Relaxed structures from a DFT study of O2 on Se's site in free-standing monolayer 1T-SnSe2

They can include metastable forms and reference structures, such as a clean host or a free molecule. Learned potentials proposed many of the starting structures, and made any amorphous part.

A slab (O2Se71Sn36, charge +2), relaxed in r2SCAN+rVV10:
109
Lattice="22.8928 0 0 -11.4464 19.8258 0 0 0 19" pbc="T T F"
Se 20.833 1.185 7.5
Se 1.953 1.062 7.587
Se 0.005 4.566 7.602
Se 17.076 1.116 7.83
Se 5.862 1.158 7.753
Se 3.826 4.396 7.822
Se 19.03 4.487 7.753
Se 7.654 4.417 7.916
Se 15.231 4.419 7.904
Se 13.343 7.698 7.946
Se -1.931 7.802 7.864
Se 1.934 7.776 7.891
Se 17.146 7.758 7.911
Se 9.575 1.089 7.985
Se 13.353 1.087 8.001
Se 11.448 4.392 7.963
Se 5.717 7.702 7.961
Se 9.529 7.687 7.965
Se 7.615 10.989 8.006
Se 11.44 10.959 7.957
Se 15.255 11.04 7.979
Se -3.832 11.075 7.992
Se 0.008 11.069 7.998
Se 3.829 11.05 8.023
Se 9.533 14.244 7.986
Se -1.91 14.347 8.048
Se 13.336 14.318 7.995
Se -5.756 14.359 8.038
Se -7.767 17.61 8.022
Se -3.833 17.613 8.012
Se 11.377 17.601 8.019
Se 1.93 14.346 8.068
Se 5.75 14.341 8.074
Se 0.017 17.625 8.06
Se 3.859 17.621 8.061
Se 7.747 17.605 8.073
Sn -0.117 0.333 9.007
Sn 3.985 0.116 9.144
Sn -1.824 3.357 9.143
Sn 1.738 3.29 9.194
Sn 19.041 0.128 9.28
Sn 5.711 3.341 9.403
Sn 17.195 3.357 9.399
Sn -3.81 6.625 9.417
Sn -0.01 6.665 9.368
Sn 9.541 3.306 9.537
Sn 13.368 3.309 9.542
Sn 3.775 6.58 9.47
Sn 7.615 6.59 9.536
Sn 11.447 6.588 9.541
Sn 15.272 6.61 9.5
Sn -5.723 9.917 9.543
Sn -1.912 9.943 9.538
Sn 13.369 9.868 9.539
Sn 11.452 13.089 9.545
Sn -3.764 19.821 9.534
Sn 11.474 0.007 9.613
Sn 15.28 0.022 9.572
Sn 1.906 9.932 9.562
Sn 5.699 9.878 9.583
Sn 9.524 9.855 9.558
Sn -3.817 13.234 9.615
Sn 0.006 13.232 9.628
Sn 3.821 13.225 9.645
Sn 7.615 13.15 9.614
Sn 15.251 13.202 9.592
Sn 9.582 16.331 9.581
Sn 13.252 16.44 9.59
Sn -5.73 16.529 9.621
Sn -1.897 16.526 9.631
Sn 1.928 16.531 9.655
Sn 5.753 16.536 9.662
O -0.063 2.277 9.834
O 9.649 19.662 10.314
Se 19.251 2.249 10.843
Se 3.476 2.021 10.856
Se -1.836 5.407 10.888
Se 1.804 5.356 10.92
Se 17.22 5.496 11.029
Se -5.841 18.823 11.024
Se 7.517 2.203 11.056
Se 11.441 2.221 11.148
Se 15.356 2.237 11.081
Se 5.639 5.428 11.068
Se 9.514 5.485 11.119
Se 13.377 5.502 11.108
Se 3.774 8.734 11.121
Se -3.797 8.773 11.082
Se -0.007 8.768 11.074
Se 7.606 8.756 11.145
Se 11.448 8.782 11.126
Se 15.277 8.784 11.114
Se 13.356 12.061 11.141
Se 5.922 18.818 11.098
Se -5.739 12.126 11.167
Se -1.914 12.11 11.176
Se 1.909 12.104 11.194
Se 5.723 12.077 11.201
Se 9.543 12.055 11.153
Se 11.466 15.248 11.194
Se -3.84 15.447 11.203
Se 0.003 15.433 11.22
Se 3.852 15.441 11.235
Se 7.681 15.403 11.215
Se -7.704 15.502 11.177
Se -1.925 18.748 11.182
Se 1.964 18.755 11.2
Se -10.446 18.91 11.284
Se 10.158 18.42 11.5

A slab (O2Se71Sn36, charge +2), relaxed in r2SCAN+rVV10:
109
Lattice="22.8928 0 0 -11.4464 19.8258 0 0 0 19" pbc="T T F"
Se 5.737 1.195 7.643
Se 13.317 14.151 7.64
Se -7.655 17.494 7.553
Se 9.565 1.138 7.719
Se 20.903 1.075 7.654
Se 19.055 4.428 7.722
Se 0.025 4.481 7.7
Se 7.693 4.485 7.712
Se -5.73 14.27 7.728
Se -3.785 17.607 7.675
Se 1.854 1.106 7.83
Se 13.352 1.115 7.779
Se 17.132 1.106 7.761
Se 11.463 4.43 7.781
Se 15.256 4.417 7.779
Se -1.922 7.733 7.787
Se 9.523 7.732 7.844
Se 13.34 7.711 7.802
Se 17.161 7.71 7.787
Se -3.821 11.004 7.801
Se 0.01 11.007 7.838
Se 11.407 10.989 7.831
Se 15.257 10.969 7.773
Se -1.9 14.301 7.784
Se 1.918 14.306 7.839
Se 0.018 17.62 7.77
Se 3.821 17.613 7.811
Se 7.632 17.597 7.811
Se 3.746 4.333 7.941
Se 1.926 7.716 7.855
Se 5.693 7.696 7.895
Se 3.816 11.005 7.887
Se 7.613 11.014 7.895
Se 5.723 14.309 7.87
Se 9.528 14.337 7.859
Se 11.495 17.74 7.923
Sn -7.516 19.677 8.883
Sn 13.3 16.265 9.082
Sn -1.889 3.304 9.222
Sn 5.86 3.444 9.21
Sn -5.666 16.477 9.235
Sn -3.74 19.817 9.236
Sn 19.015 0.008 9.33
Sn 9.579 3.325 9.33
Sn 17.179 3.316 9.336
Sn 15.271 13.156 9.304
Sn -1.882 16.51 9.326
Sn 0.025 19.822 9.342
Sn 15.25 0.002 9.369
Sn 22.709 0.277 9.4
Sn 1.641 3.277 9.431
Sn 13.37 3.313 9.367
Sn -0.034 6.646 9.363
Sn 11.451 6.618 9.393
Sn 15.261 6.607 9.371
Sn 19.071 6.595 9.35
Sn 7.636 6.656 9.428
Sn -1.914 9.916 9.396
Sn 13.345 9.896 9.383
Sn 17.171 9.889 9.377
Sn -3.799 13.197 9.36
Sn 0.004 13.212 9.406
Sn 11.39 13.169 9.397
Sn 1.915 16.519 9.391
Sn 5.713 16.524 9.419
Sn 9.526 16.564 9.433
Sn 3.772 6.594 9.477
Sn 1.899 9.919 9.452
Sn 5.703 9.915 9.481
Sn 9.522 9.91 9.453
Sn 3.808 13.219 9.455
Sn 7.614 13.228 9.462
O -0.18 2.305 10.043
Se -5.692 18.753 10.723
Se 7.531 2.186 10.836
Se -7.7 15.575 10.792
Se 11.416 2.196 10.929
Se 15.279 2.21 10.938
Se 19.154 2.223 10.868
Se -1.884 5.428 10.889
Se 17.174 5.501 10.936
Se -5.747 12.154 10.935
Se 13.368 12.157 10.927
Se -3.845 15.441 10.893
Se 11.515 15.462 10.916
Se -1.924 18.74 10.885
Se 5.708 5.43 10.989
Se 1.801 5.465 11.005
Se 9.522 5.481 10.954
Se 13.35 5.503 10.958
Se -3.819 8.793 10.958
Se -0.029 8.801 10.99
Se 7.621 8.799 11.049
Se 11.453 8.811 10.995
Se 15.257 8.817 10.959
Se -1.927 12.124 10.973
Se 1.888 12.122 11.022
Se 9.539 12.125 11.033
Se -0.023 15.437 10.957
Se 3.806 15.439 11.005
Se 7.644 15.461 11.02
Se 1.894 18.736 10.952
Se 5.709 18.751 10.958
Se 9.491 18.847 10.951
O -10.446 19.56 11.031
Se 3.787 8.783 11.053
Se 5.713 12.125 11.05
Se -8.75 19.759 11.294
Se 3.097 2.254 11.447

A slab (O2Se71Sn36, charge +2), relaxed in r2SCAN+rVV10:
109
Lattice="22.8928 0 0 -11.4464 19.8258 0 0 0 19" pbc="T T F"
Se 21.046 1.179 7.495
Se 0.053 4.556 7.629
Se 2.018 1.081 7.685
Se 19.096 4.49 7.722
Se 17.11 1.096 7.765
Se 13.225 1.151 7.833
Se 3.833 4.417 7.826
Se 5.736 1.082 7.949
Se 7.627 4.392 7.931
Se 11.424 4.414 7.93
Se 15.24 4.423 7.864
Se 5.728 7.702 7.921
Se 9.546 7.683 7.942
Se 13.361 7.713 7.95
Se -1.899 7.816 7.866
Se 1.945 7.795 7.879
Se 17.171 7.765 7.913
Se 7.631 10.953 7.949
Se 9.511 1.084 8
Se 11.47 10.982 7.972
Se -3.809 11.085 8.015
Se 0.027 11.102 8.015
Se 3.831 11.066 8.004
Se 15.27 11.053 8.011
Se 9.548 14.223 7.953
Se 13.343 14.34 8.038
Se -7.667 17.615 8.024
Se 7.693 17.577 8.043
Se 11.335 17.619 8.034
Se 5.744 14.345 8.063
Se -5.725 14.355 8.071
Se -1.883 14.364 8.093
Se 1.962 14.386 8.116
Se -3.813 17.624 8.075
Se 0.049 17.622 8.093
Se 3.998 17.638 8.185
Sn 19.207 0.21 9.065
Sn 0.034 0.253 9.207
Sn 1.796 3.285 9.247
Sn -1.737 3.354 9.163
Sn 15.07 0.148 9.298
Sn 17.241 3.391 9.324
Sn -3.776 6.629 9.404
Sn 3.791 6.574 9.449
Sn 0.02 6.677 9.373
Sn 3.79 0.028 9.49
Sn 5.669 3.313 9.474
Sn 9.508 3.312 9.534
Sn 13.342 3.357 9.467
Sn 7.619 6.584 9.512
Sn 11.454 6.599 9.527
Sn 15.29 6.633 9.488
Sn 9.56 9.847 9.534
Sn 5.707 9.851 9.542
Sn 7.646 13.066 9.549
Sn 9.55 16.303 9.544
Sn 7.591 0.016 9.606
Sn 11.384 0.011 9.595
Sn -5.706 9.933 9.563
Sn 1.921 9.936 9.553
Sn 13.381 9.895 9.56
Sn -1.894 9.954 9.552
Sn 11.482 13.142 9.572
Sn -7.634 13.238 9.625
Sn 13.301 16.57 9.601
Sn -3.812 13.244 9.652
Sn 0.014 13.246 9.668
Sn 3.843 13.206 9.654
Sn 5.868 16.416 9.736
Sn -5.742 16.54 9.652
Sn -1.91 16.537 9.681
Sn 1.939 16.54 9.726
O -0.018 2.262 9.924
O 9.57 19.604 10.312
Se 19.262 2.247 10.755
Se -1.821 5.418 10.891
Se 1.81 5.395 10.93
Se 15.43 2.139 10.966
Se 3.622 2.234 10.975
Se 17.227 5.48 10.998
Se -9.808 18.948 11.026
Se 7.569 2.235 11.121
Se 11.493 2.23 11.097
Se 5.677 5.487 11.064
Se 9.54 5.496 11.105
Se 13.414 5.474 11.086
Se 3.788 8.734 11.097
Se -3.781 8.761 11.085
Se 0.011 8.788 11.079
Se 7.633 8.768 11.108
Se 11.472 8.764 11.126
Se 15.29 8.784 11.125
Se 9.571 12.03 11.131
Se 2.002 18.836 11.139
Se 5.743 12.029 11.164
Se -5.727 12.117 11.196
Se -1.899 12.112 11.206
Se 1.937 12.12 11.21
Se 13.359 12.089 11.176
Se 7.707 15.173 11.214
Se -3.832 15.445 11.243
Se 11.438 15.389 11.181
Se -7.695 15.487 11.205
Se -5.818 18.777 11.17
Se -1.922 18.765 11.218
Se 0.023 15.451 11.272
Se 3.906 15.473 11.287
Se 6.766 18.65 11.431
Se 9.104 18.347 11.505

A slab (O2Se71Sn36), relaxed in r2SCAN+rVV10:
109
Lattice="22.8928 0 0 -11.4464 19.8258 0 0 0 19" pbc="T T F"
Se -0.009 4.475 7.742
Se 2.003 1.09 7.759
Se 3.846 4.432 7.83
Se 20.981 1.002 7.938
Se 5.774 1.112 7.879
Se 9.555 1.114 7.927
Se 13.346 1.116 7.926
Se 17.151 1.103 7.904
Se 7.655 4.421 7.913
Se 11.466 4.417 7.946
Se 15.289 4.403 7.95
Se 19.111 4.38 7.912
Se -1.921 7.724 7.904
Se 1.923 7.732 7.876
Se 5.743 7.725 7.908
Se 9.561 7.725 7.941
Se 17.183 7.706 7.95
Se -0.009 11.014 7.93
Se 3.815 11.012 7.925
Se 7.643 11.022 7.939
Se -1.92 14.314 7.948
Se 1.893 14.31 7.93
Se 5.71 14.297 7.93
Se -7.628 17.597 7.928
Se -3.815 17.619 7.932
Se -0.017 17.622 7.929
Se 3.781 17.612 7.909
Se 7.578 17.572 7.909
Se 13.372 7.719 7.959
Se -3.822 11.016 7.958
Se 11.461 11.036 7.968
Se 15.267 11.029 7.974
Se -5.729 14.318 7.969
Se 9.549 14.326 7.958
Se 13.347 14.359 7.995
Se 11.411 17.727 8.087
Sn 1.838 3.301 9.307
Sn 3.88 0.014 9.434
Sn -1.738 3.234 9.407
Sn 0.012 6.612 9.417
Sn 3.816 6.592 9.445
Sn 7.652 0.008 9.496
Sn 11.441 0.003 9.508
Sn 0.159 0.271 9.473
Sn 5.707 3.324 9.451
Sn 9.544 3.318 9.51
Sn 13.378 3.314 9.52
Sn 17.235 3.3 9.511
Sn -3.782 6.559 9.49
Sn 7.64 6.617 9.495
Sn 11.461 6.616 9.525
Sn 15.286 6.602 9.525
Sn -5.712 9.9 9.538
Sn -1.906 9.905 9.514
Sn 1.907 9.906 9.492
Sn 5.722 9.905 9.502
Sn 9.549 9.923 9.524
Sn 13.367 9.919 9.54
Sn -3.818 13.216 9.539
Sn -0.007 13.211 9.514
Sn 3.802 13.206 9.506
Sn 7.618 13.212 9.518
Sn -5.722 16.534 9.525
Sn -1.915 16.523 9.515
Sn 1.888 16.518 9.5
Sn 5.685 16.508 9.488
Sn 9.519 16.502 9.516
Sn 3.777 19.82 9.488
Sn 7.54 19.804 9.456
Sn -7.634 13.236 9.555
Sn 11.459 13.236 9.559
Sn -9.548 16.586 9.578
O 0.117 2.319 10.099
Se 3.724 2.241 10.963
Se 19.221 2.187 11.033
Se -1.802 5.401 11.012
Se 1.871 5.426 10.967
Se 5.714 5.51 11.044
Se 7.602 2.222 11.059
Se 11.454 2.209 11.087
Se 15.307 2.193 11.075
Se 9.54 5.516 11.088
Se 13.372 5.509 11.103
Se 17.21 5.488 11.093
Se -3.782 8.759 11.089
Se 0.011 8.777 11.055
Se 3.802 8.772 11.057
Se 7.63 8.813 11.084
Se 11.452 8.818 11.108
Se 15.278 8.802 11.113
Se -5.716 12.111 11.12
Se -1.903 12.104 11.1
Se 1.903 12.099 11.083
Se 5.711 12.099 11.088
Se 9.531 12.132 11.106
Se 13.359 12.121 11.13
Se -3.816 15.43 11.104
Se -0.007 15.418 11.088
Se 3.794 15.411 11.076
Se 7.578 15.418 11.099
Se -7.63 15.461 11.126
Se 11.441 15.45 11.137
Se -1.906 18.735 11.087
Se 1.884 18.728 11.079
Se 5.632 18.709 11.069
Se -5.695 18.762 11.068
Se -9.44 18.878 11.057
O 10.498 19.706 11.159
Se 9.149 18.595 11.258

A slab (O2Se71Sn36), relaxed in r2SCAN+rVV10:
109
Lattice="22.8928 0 0 -11.4464 19.8258 0 0 0 19" pbc="T T F"
Se 0.004 5.087 7.53
Se 3.656 4.326 8.144
Se 19.24 4.326 8.147
Se -1.975 7.912 8.107
Se 1.978 7.913 8.105
Se 1.933 0.98 8.153
Se 20.962 0.98 8.154
Se 5.705 1.059 8.234
Se 17.191 1.059 8.238
Se 7.591 4.385 8.193
Se 11.449 4.387 8.226
Se 15.305 4.385 8.196
Se 5.716 7.709 8.175
Se 9.537 7.699 8.22
Se 13.36 7.699 8.221
Se 17.18 7.708 8.178
Se 9.531 1.086 8.259
Se 13.366 1.086 8.261
Se 7.626 11.013 8.264
Se 11.448 11.003 8.263
Se 15.27 11.013 8.264
Se -3.838 11.097 8.259
Se 0.001 11.104 8.254
Se 3.841 11.098 8.259
Se -5.733 14.333 8.306
Se 5.735 14.333 8.308
Se 9.54 14.299 8.297
Se 13.356 14.298 8.296
Se -1.915 14.352 8.31
Se 1.919 14.352 8.312
Se -7.632 17.579 8.281
Se -3.824 17.62 8.3
Se 0.002 17.629 8.304
Se 3.828 17.62 8.303
Se 7.635 17.579 8.284
Se 11.447 17.58 8.272
O 0.002 3.612 8.564
Sn 0.002 6.765 9.553
Sn 5.62 3.3 9.73
Sn 17.276 3.3 9.734
Sn -3.75 6.567 9.657
Sn 3.754 6.568 9.654
Sn 0.001 0.044 9.779
Sn 7.616 0.008 9.849
Sn -1.735 3.084 9.764
Sn 1.741 3.085 9.764
Sn 9.509 3.301 9.797
Sn 13.387 3.302 9.799
Sn 7.599 6.588 9.76
Sn 11.448 6.591 9.789
Sn 15.298 6.588 9.762
Sn -5.703 9.891 9.811
Sn 5.706 9.892 9.81
Sn 9.533 9.887 9.82
Sn 13.363 9.887 9.82
Sn -1.925 9.976 9.803
Sn 1.928 9.976 9.803
Sn -7.638 19.782 9.819
Sn 7.641 19.782 9.822
Sn 11.448 0.014 9.855
Sn 15.28 0.009 9.852
Sn -3.83 13.238 9.882
Sn 3.832 13.238 9.885
Sn 7.636 13.201 9.873
Sn 11.448 13.192 9.863
Sn 15.26 13.201 9.872
Sn 0.001 13.252 9.874
Sn -5.733 16.516 9.885
Sn -1.913 16.542 9.886
Sn 1.916 16.542 9.888
Sn 5.736 16.516 9.888
Sn 9.561 16.511 9.868
Sn 13.335 16.511 9.867
O 0.001 2.058 10.557
Se -1.738 5.401 11.117
Se 1.744 5.402 11.116
Se 5.632 5.492 11.292
Se 17.264 5.492 11.296
Se -3.78 8.734 11.335
Se 3.783 8.734 11.334
Se 0.002 8.771 11.311
Se 3.685 2.173 11.36
Se 7.549 2.235 11.362
Se 11.447 2.228 11.39
Se 15.347 2.235 11.366
Se 19.213 2.174 11.363
Se 9.51 5.499 11.356
Se 13.386 5.499 11.358
Se 7.609 8.769 11.371
Se 11.448 8.775 11.387
Se 15.287 8.769 11.373
Se -5.722 12.083 11.436
Se -1.906 12.117 11.44
Se 1.908 12.116 11.44
Se 5.726 12.082 11.437
Se 9.54 12.075 11.43
Se 13.356 12.075 11.43
Se -5.743 18.735 11.434
Se 5.746 18.735 11.438
Se -9.584 18.783 11.402
Se -1.917 18.755 11.441
Se 1.919 18.755 11.444
Se 9.588 18.782 11.404
Se -7.651 15.422 11.455
Se -3.822 15.429 11.467
Se 0.001 15.442 11.465
Se 3.824 15.429 11.47
Se 7.655 15.421 11.457
Se 11.448 15.396 11.451

A slab (O2Se71Sn36), relaxed in r2SCAN+rVV10:
109
Lattice="22.8928 0 0 -11.4464 19.8258 0 0 0 19" pbc="T T F"
Se 1.959 1.087 7.59
Se 20.933 1.087 7.591
Se 0 4.478 7.594
Se 3.855 4.443 7.695
Se 19.037 4.443 7.695
Se 11.446 17.59 7.691
Se 5.754 1.113 7.767
Se 9.547 1.117 7.84
Se 13.346 1.117 7.841
Se 17.138 1.112 7.769
Se 7.639 4.42 7.819
Se 11.446 4.419 7.846
Se 15.254 4.419 7.819
Se 5.726 7.731 7.82
Se 9.54 7.725 7.841
Se 13.352 7.725 7.841
Se 17.166 7.73 7.819
Se -1.92 7.752 7.77
Se 1.92 7.752 7.771
Se -3.82 11.034 7.84
Se 0 11.039 7.831
Se 3.82 11.034 7.842
Se 7.629 11.028 7.845
Se 11.446 11.025 7.839
Se 15.263 11.028 7.844
Se -5.72 14.325 7.838
Se -1.907 14.332 7.849
Se 5.719 14.325 7.84
Se 9.534 14.326 7.816
Se 13.358 14.326 7.815
Se -7.613 17.612 7.765
Se -3.805 17.631 7.827
Se 0 17.637 7.85
Se 3.805 17.631 7.829
Se 7.612 17.612 7.767
Se 1.908 14.332 7.851
Sn 0 0.03 9.107
Sn -1.894 3.31 9.112
Sn 1.894 3.31 9.111
Sn 3.812 0.015 9.286
Sn 19.08 0.015 9.288
Sn 0 6.619 9.291
Sn -9.549 16.565 9.348
Sn 9.548 16.565 9.349
Sn 7.626 0.014 9.395
Sn 11.446 0.015 9.425
Sn 15.266 0.014 9.397
Sn 5.693 3.312 9.352
Sn 9.53 3.319 9.416
Sn 13.362 3.319 9.416
Sn 17.2 3.312 9.352
Sn -3.795 6.599 9.353
Sn 3.794 6.599 9.353
Sn 7.622 6.617 9.401
Sn 11.446 6.621 9.419
Sn 15.27 6.617 9.4
Sn -5.72 9.919 9.415
Sn -1.906 9.922 9.398
Sn 1.905 9.922 9.399
Sn 5.719 9.919 9.417
Sn 9.537 9.928 9.419
Sn 13.355 9.928 9.418
Sn -7.636 13.238 9.412
Sn -3.817 13.23 9.424
Sn 0 13.229 9.425
Sn 3.816 13.23 9.426
Sn 7.636 13.238 9.414
Sn 11.446 13.241 9.396
Sn -5.726 16.539 9.393
Sn -1.909 16.536 9.423
Sn 1.909 16.536 9.424
Sn 5.726 16.539 9.396
O 0 2.214 10.04
Se 3.678 2.214 10.835
Se 19.214 2.215 10.836
Se -1.838 5.402 10.837
Se 1.838 5.402 10.838
Se -9.607 18.858 10.833
Se 9.607 18.858 10.834
Se 5.689 5.5 10.943
Se 17.204 5.501 10.943
Se -0.001 8.778 10.942
Se 11.447 15.474 10.938
Se -5.765 18.762 10.937
Se 5.764 18.762 10.94
Se 7.581 2.22 10.965
Se 11.446 2.22 10.997
Se 15.312 2.22 10.966
Se 9.526 5.52 10.99
Se 13.366 5.52 10.99
Se -3.794 8.78 10.966
Se 3.793 8.78 10.967
Se 7.624 8.815 10.99
Se 11.446 8.826 10.996
Se 15.269 8.815 10.989
Se -5.727 12.129 10.995
Se -1.908 12.116 10.993
Se 1.907 12.116 10.995
Se 5.726 12.128 10.997
Se 9.544 12.142 10.988
Se 13.349 12.142 10.987
Se -3.829 15.442 10.991
Se -0.001 15.434 11.002
Se 3.828 15.442 10.993
Se -7.659 15.476 10.962
Se 7.659 15.476 10.964
Se -1.921 18.745 10.992
Se 1.92 18.745 10.993
O 0 2.209 11.409

A slab (O2Se71Sn36), relaxed in r2SCAN+rVV10:
109
Lattice="22.8928 0 0 -11.4464 19.8258 0 0 0 19" pbc="T T F"
Se 20.936 1.185 7.514
Se 1.997 1.095 7.621
Se 0.02 4.547 7.581
Se 19.068 4.468 7.725
Se 17.125 1.116 7.793
Se 3.831 4.419 7.772
Se -1.922 7.794 7.803
Se 1.937 7.783 7.812
Se 5.723 1.073 7.907
Se 7.632 4.384 7.9
Se 11.443 4.383 7.923
Se 15.249 4.414 7.855
Se 5.73 7.713 7.879
Se 9.539 7.693 7.915
Se 13.349 7.708 7.9
Se 17.159 7.753 7.858
Se 7.632 11.002 7.945
Se 11.445 10.997 7.942
Se 15.258 11.044 7.94
Se -3.825 11.067 7.931
Se 0.005 11.073 7.919
Se 3.829 11.054 7.933
Se 9.539 1.083 7.973
Se 13.365 1.076 7.958
Se -5.738 14.342 7.992
Se 1.923 14.347 7.994
Se 5.743 14.339 8.002
Se 9.539 14.3 8.008
Se 13.339 14.332 7.988
Se -1.91 14.353 7.989
Se -7.677 17.591 7.964
Se -3.829 17.625 7.997
Se 0.011 17.628 8.008
Se 3.861 17.609 8.002
Se 7.734 17.585 8.038
Se 11.349 17.591 8.001
Sn -0.017 0.26 9.121
Sn -1.767 3.314 9.147
Sn 19.134 0.127 9.234
Sn 1.773 3.28 9.186
Sn 0.004 6.657 9.304
Sn 3.754 0.013 9.441
Sn 5.661 3.304 9.426
Sn 17.227 3.341 9.353
Sn -3.793 6.607 9.361
Sn 3.787 6.576 9.389
Sn 15.282 6.606 9.441
Sn 7.605 0.009 9.548
Sn 15.321 0.009 9.523
Sn 9.524 3.296 9.51
Sn 13.379 3.301 9.484
Sn 7.616 6.585 9.47
Sn 11.452 6.587 9.486
Sn -5.721 9.92 9.486
Sn -1.907 9.94 9.465
Sn 1.912 9.933 9.469
Sn 5.706 9.879 9.494
Sn 9.538 9.877 9.513
Sn 13.371 9.887 9.499
Sn 11.461 0.008 9.564
Sn -3.824 13.24 9.554
Sn 0.004 13.239 9.55
Sn 3.831 13.23 9.558
Sn 7.621 13.158 9.564
Sn 11.468 13.157 9.553
Sn 15.241 13.233 9.553
Sn -5.756 16.54 9.572
Sn -1.914 16.538 9.584
Sn 1.93 16.537 9.585
Sn 5.771 16.534 9.607
Sn 13.279 16.563 9.562
Sn 9.56 16.396 9.661
O -0.011 2.28 9.88
O 9.647 19.631 10.276
Se 19.26 2.26 10.824
Se -1.821 5.417 10.845
Se 3.617 2.252 10.914
Se 1.808 5.402 10.865
Se 15.364 2.245 11.022
Se 5.668 5.489 11.009
Se 13.387 5.5 11.046
Se 17.227 5.495 10.971
Se 3.774 8.737 11.027
Se -3.786 8.767 11.013
Se 0 8.784 10.993
Se 5.922 18.831 11.034
Se -9.777 18.957 10.95
Se 7.555 2.228 11.071
Se 11.462 2.224 11.098
Se 9.526 5.498 11.065
Se 7.613 8.767 11.068
Se 11.457 8.773 11.074
Se 15.287 8.773 11.056
Se 5.702 12.04 11.117
Se 9.544 12.046 11.12
Se 13.375 12.045 11.117
Se -5.729 12.109 11.108
Se -1.908 12.107 11.1
Se 1.912 12.105 11.103
Se -3.835 15.436 11.147
Se 0.006 15.431 11.149
Se -7.679 15.472 11.136
Se -1.919 18.75 11.141
Se -5.807 18.769 11.1
Se 1.966 18.754 11.135
Se 7.598 15.299 11.185
Se 11.507 15.289 11.181
Se 3.838 15.437 11.159
Se 9.684 18.29 11.486

A slab (O2Se71Sn36, charge +1, net moment 1 μB), relaxed in r2SCAN+rVV10:
109
Lattice="22.8928 0 0 -11.4464 19.8258 0 0 0 19" pbc="T T F"
Se 20.888 1.183 7.53
Se 2.012 1.093 7.612
Se 0.012 4.568 7.6
Se 3.838 4.418 7.821
Se 19.048 4.473 7.772
Se 5.756 1.086 7.924
Se 17.105 1.111 7.862
Se 15.24 4.409 7.927
Se -1.929 7.806 7.86
Se 1.94 7.793 7.875
Se 17.152 7.752 7.922
Se 9.542 1.079 8.045
Se 13.355 1.078 8.036
Se 7.633 4.384 7.961
Se 11.441 4.378 7.994
Se 5.73 7.712 7.951
Se 9.534 7.681 7.977
Se 13.347 7.695 7.963
Se 7.627 10.997 8.009
Se 11.445 10.969 7.979
Se 15.261 11.036 7.995
Se -3.827 11.075 8
Se 0.009 11.082 7.998
Se 3.833 11.062 8.016
Se 9.539 14.265 8.014
Se 13.343 14.314 8.012
Se -7.694 17.595 8.006
Se 11.364 17.585 7.966
Se 5.749 14.346 8.081
Se -5.741 14.352 8.052
Se -1.907 14.357 8.072
Se 1.929 14.356 8.084
Se -3.831 17.623 8.071
Se 0.014 17.629 8.098
Se 3.862 17.619 8.088
Se 7.744 17.603 8.089
Sn -0.033 0.294 9.051
Sn -1.783 3.335 9.16
Sn 1.76 3.3 9.194
Sn 19.105 0.128 9.297
Sn 3.808 0.034 9.39
Sn 17.219 3.346 9.419
Sn -3.798 6.615 9.419
Sn -0.001 6.669 9.351
Sn 5.666 3.309 9.473
Sn 3.783 6.584 9.452
Sn 7.613 6.582 9.539
Sn 15.279 6.604 9.511
Sn -1.908 9.945 9.535
Sn 1.911 9.938 9.548
Sn 7.62 0.004 9.613
Sn 15.304 0.017 9.601
Sn 9.524 3.297 9.58
Sn 13.373 3.302 9.563
Sn 11.448 6.583 9.555
Sn -5.721 9.918 9.552
Sn 5.708 9.882 9.572
Sn 9.533 9.863 9.567
Sn 13.372 9.875 9.554
Sn 11.468 13.123 9.568
Sn -3.821 13.237 9.629
Sn 0.006 13.239 9.64
Sn 3.831 13.231 9.648
Sn 7.628 13.159 9.621
Sn 15.245 13.221 9.602
Sn 9.593 16.372 9.62
Sn -5.746 16.53 9.644
Sn 13.269 16.532 9.567
Sn 11.459 0.008 9.65
Sn -1.908 16.533 9.671
Sn 1.931 16.536 9.681
Sn 5.77 16.536 9.683
O -0.019 2.283 9.855
O 9.696 19.652 10.322
Se 3.547 2.182 10.93
Se 19.282 2.249 10.866
Se -1.819 5.412 10.885
Se 1.805 5.387 10.907
Se 17.232 5.493 11.038
Se -10.005 18.938 11.004
Se 7.53 2.221 11.13
Se 15.371 2.239 11.1
Se 5.645 5.466 11.076
Se 9.517 5.495 11.137
Se 13.385 5.501 11.122
Se 3.777 8.74 11.103
Se -3.788 8.767 11.081
Se -0.002 8.775 11.06
Se 7.611 8.762 11.14
Se 11.453 8.777 11.135
Se 15.284 8.775 11.123
Se -5.851 18.782 11.136
Se 5.943 18.821 11.114
Se 11.453 2.224 11.179
Se -5.738 12.116 11.174
Se -1.911 12.105 11.181
Se 1.915 12.103 11.191
Se 5.724 12.064 11.195
Se 9.553 12.055 11.164
Se 13.365 12.053 11.159
Se 11.504 15.282 11.195
Se -3.842 15.436 11.227
Se 0.007 15.43 11.243
Se 3.856 15.438 11.249
Se 7.666 15.359 11.225
Se -7.707 15.488 11.175
Se -1.931 18.747 11.227
Se 1.97 18.757 11.226
Se 10.009 18.319 11.47
